Relaxed crystal structures

Th2CTe2 (R-3m), relaxed in r2SCAN+rVV10:
{"group": "R-3m", "cell": {"a": 4.08, "c": 30.252}, "sites": [["Th", "6c", 0, 0, 0.3821], ["C", "3a", 0, 0, 0], ["Te", "6c", 0, 0, 0.2179]]}

Sc2CI2 (Ibam), relaxed in r2SCAN+rVV10:
{"group": "Ibam", "cell": {"a": 9.233, "b": 10.418, "c": 5.84}, "sites": [["C", "4a", 0, 0, 0.25], ["Sc", "8j", 0.1365, 0.0785, 0], ["I", "8j", 0.1532, 0.363, 0]]}
